Relaxed structures from a DFT study of a vacancy of Si next to interstitial H in SiO2 (P3221)

They can include metastable forms, forms that only their symmetry keeps from distorting, and reference structures, such as a clean host or a free molecule. Many lattices were held, and may come from another functional. Learned potentials proposed many of the starting structures, and made any amorphous part.

A supercell with the defect (1 H, 96 O and 47 Si atoms, net moment 1 μB), relaxed in HSE06:
144
Lattice="-12.2981 4.2602 0 -2.4596 -12.7805 0 7.3788 4.2602 10.8321" pbc="T T T"
Si -13.409 -6.19 0.02
Si -5.977 -2.035 -0.001
Si -8.41 2.161 0.044
Si -8.616 -6.15 0.101
O -2.22 -6.487 0.38
O -11.88 2.643 0.524
O -4.578 -10.176 0.617
O -9.538 -1.955 0.643
O -4.507 -1.789 0.602
O -7.132 -5.925 0.684
O -6.939 2.334 0.657
O -12.133 -5.563 0.848
O -4.725 -6.955 0.951
O -12.022 -2.602 1.131
O -2.001 -2.391 1.115
O -2.146 -10.884 1.177
O -7.01 -2.333 1.196
O -4.477 1.697 1.193
O -9.456 1.893 1.235
O -9.656 -6.292 1.334
Si -1.223 -6.58 1.638
Si -6.064 -6.517 1.734
Si -3.475 -2.248 1.745
Si -3.604 -10.674 1.804
Si -8.468 -2.099 1.83
Si -5.929 1.931 1.84
Si -10.932 2.231 1.761
Si -11.061 -5.908 2.056
O -3.878 -3.677 2.371
O -1.666 0.713 2.417
O -6.67 -7.806 2.468
O -1.221 -5.184 2.467
O 0.744 -3.345 2.459
O -1.653 -7.788 2.6
O -6.386 0.592 2.591
O -8.553 -0.778 2.744
O -11.533 -7.281 2.773
O -8.775 -3.335 2.795
O 1.478 -0.808 2.793
O -5.767 -5.403 2.852
O -3.479 -1.134 2.906
O -5.929 3.099 2.941
O -3.55 -9.57 2.982
O -10.853 -4.721 3.204
Si -0.315 -4.174 3.314
Si -4.877 -4.244 3.504
Si -7.477 -8.559 3.63
Si -2.561 0.012 3.557
Si -7.53 0.102 3.613
Si -2.633 -8.454 3.691
Si -9.99 4.519 3.664
Si -9.6 -3.961 4.017
O -5.801 -3.029 4.004
O -1.21 -3.231 4.24
O -3.587 -7.328 4.328
O 0.597 -5.236 4.294
O -3.519 1.069 4.289
O -8.371 1.299 4.27
O 1.212 1.172 4.406
O -8.466 -7.63 4.472
O -8.753 -5.122 4.688
O -1.593 -0.656 4.656
O -3.964 3.603 4.672
O -4.073 -4.816 4.784
O -6.818 -0.741 4.785
O -9.091 3.752 4.765
O -1.722 -9.081 4.864
O 1.417 -4.485 5.033
O -9.652 -2.835 5.275
Si -6.128 -2.107 5.278
Si -1.223 -2.052 5.354
Si -3.581 2.23 5.401
Si -8.57 2.387 5.443
Si -8.459 -6.431 5.535
Si -3.566 -6.185 5.468
Si 1.264 2.329 5.52
H 0.623 -6.609 5.949
O -2.072 -5.963 6.036
O 0.229 -1.874 5.996
O -4.793 -1.761 6.105
O -2.141 2.482 6.072
O 2.762 2.544 6.074
O -7.022 -6.196 6.204
O -7.178 -2.897 6.214
O -7.15 2.665 6.154
O -2.286 -2.458 6.488
O -4.676 1.796 6.5
O 2.694 -2.439 6.559
O -4.507 -6.646 6.694
Si -8.707 -2.612 6.664
O 0.329 1.845 6.736
O -7.097 6.059 6.67
O 0.318 -6.808 6.84
Si -3.715 -2.256 7.195
Si 1.218 -2.265 7.2
Si -6.105 2.033 7.209
Si -1.189 -6.479 7.296
Si -1.181 1.983 7.263
Si 3.724 2.02 7.263
Si -5.969 -6.551 7.359
O -8.567 -1.235 7.6
O -9.165 -3.754 7.69
O -6.672 0.621 7.733
O -4.169 -3.65 7.846
O -1.727 0.566 7.784
O -1.86 -7.828 7.876
O 3.188 0.629 7.858
O 0.657 -3.56 7.976
O -3.928 4.807 7.994
O 1.236 -1.068 8.276
O -3.605 -1.16 8.373
O -5.909 3.091 8.414
O -5.961 -5.412 8.51
O -1.192 -5.349 8.458
O -1.16 3.048 8.469
O 3.749 3.101 8.461
Si -7.692 -0.269 8.618
Si 2.287 -8.515 8.96
Si 2.296 -0.095 8.987
Si -2.647 -0.014 8.971
Si -4.913 -4.329 9.105
Si -0.258 -4.223 9.137
Si -4.975 4.224 9.076
Si -0.166 4.175 9.053
O 3.628 -3.522 9.445
O 1.456 -7.326 9.646
O -3.583 1.14 9.595
O -5.899 5.417 9.643
O -6.77 -0.989 9.755
O 1.445 0.961 9.841
O -1.201 -3.153 9.913
O 3.291 -0.94 9.933
O -1.11 5.162 9.889
O -5.633 -3.24 10.02
O 0.944 3.537 10.029
O -3.829 -5.033 10.052
O -1.669 -0.581 10.108
O 5.779 3.681 10.057
O 0.722 -4.883 10.237
O -4.132 3.607 10.305
Si 3.678 -2.363 10.581
Si 6.341 2.341 10.738
Si 1.352 -6.237 10.825
Si -3.618 2.175 10.831
